Relaxed structures: SrYAgSe3

Biaxial strain was applied to SrYAgSe3 in the (100) plane. Positive strain is tensile. Indices refer to the conventional cell of the ordered crystal (Cmcm). The atoms and the rest of the lattice relaxed, so that the only stress is the imposed one.

SrYAgSe3 (Cmcm), +0.5% biaxial strain in the (100) plane, relaxed in r2SCAN (VASP):
{"group": "Cmcm", "cell": {"a": 4.172, "b": 13.891, "c": 10.76}, "sites": [["Ag", "4c", 0, 0.4726, 0.75], ["Se", "4c", 0, 0.089, 0.75], ["Se", "8f", 0, 0.3604, 0.556], ["Sr", "4c", 0, 0.245, 0.25], ["Y", "4a", 0, 0, 0]]}

SrYAgSe3 (Cmcm), +0.5% biaxial strain in the (100) plane, relaxed in PBEsol (VASP):
{"group": "Cmcm", "cell": {"a": 4.114, "b": 13.678, "c": 10.592}, "sites": [["Ag", "4c", 0, 0.4718, 0.75], ["Se", "4c", 0, 0.0891, 0.75], ["Se", "8f", 0, 0.3582, 0.5551], ["Sr", "4c", 0, 0.2443, 0.25], ["Y", "4a", 0, 0, 0]]}

SrYAgSe3 (Cmcm), +1% biaxial strain in the (100) plane, relaxed in r2SCAN (VASP):
{"group": "Cmcm", "cell": {"a": 4.16, "b": 13.96, "c": 10.813}, "sites": [["Ag", "4c", 0, 0.4725, 0.75], ["Se", "4c", 0, 0.089, 0.75], ["Se", "8f", 0, 0.361, 0.5567], ["Sr", "4c", 0, 0.2448, 0.25], ["Y", "4a", 0, 0, 0]]}

SrYAgSe3 (Cmcm), +1% biaxial strain in the (100) plane, relaxed in PBEsol (VASP):
{"group": "Cmcm", "cell": {"a": 4.103, "b": 13.746, "c": 10.645}, "sites": [["Ag", "4c", 0, 0.4716, 0.75], ["Se", "4c", 0, 0.089, 0.75], ["Se", "8f", 0, 0.3587, 0.5557], ["Sr", "4c", 0, 0.2441, 0.25], ["Y", "4a", 0, 0, 0]]}

SrYAgSe3 (Cmcm), +1.5% biaxial strain in the (100) plane, relaxed in r2SCAN (VASP):
{"group": "Cmcm", "cell": {"a": 4.15, "b": 14.03, "c": 10.867}, "sites": [["Ag", "4c", 0, 0.4726, 0.75], ["Se", "4c", 0, 0.0892, 0.75], ["Se", "8f", 0, 0.3616, 0.5573], ["Sr", "4c", 0, 0.2445, 0.25], ["Y", "4a", 0, 0, 0]]}

SrYAgSe3 (Cmcm), +1.5% biaxial strain in the (100) plane, relaxed in PBEsol (VASP):
{"group": "Cmcm", "cell": {"a": 4.092, "b": 13.815, "c": 10.698}, "sites": [["Ag", "4c", 0, 0.4715, 0.75], ["Se", "4c", 0, 0.089, 0.75], ["Se", "8f", 0, 0.3592, 0.5563], ["Sr", "4c", 0, 0.2438, 0.25], ["Y", "4a", 0, 0, 0]]}

SrYAgSe3 (Cmcm), +1.5% biaxial strain in the (100) plane, other dimensions held, relaxed in r2SCAN (VASP):
{"group": "Cmcm", "cell": {"a": 4.183, "b": 14.03, "c": 10.867}, "sites": [["Ag", "4c", 0, 0.4735, 0.75], ["Se", "4c", 0, 0.0892, 0.75], ["Se", "8f", 0, 0.362, 0.5574], ["Sr", "4c", 0, 0.2446, 0.25], ["Y", "4a", 0, 0, 0]]}

SrYAgSe3 (Cmcm), +1.5% biaxial strain in the (100) plane, other dimensions held, relaxed in PBEsol (VASP):
{"group": "Cmcm", "cell": {"a": 4.126, "b": 13.815, "c": 10.698}, "sites": [["Ag", "4c", 0, 0.4726, 0.75], ["Se", "4c", 0, 0.0891, 0.75], ["Se", "8f", 0, 0.3598, 0.5565], ["Sr", "4c", 0, 0.2439, 0.25], ["Y", "4a", 0, 0, 0]]}
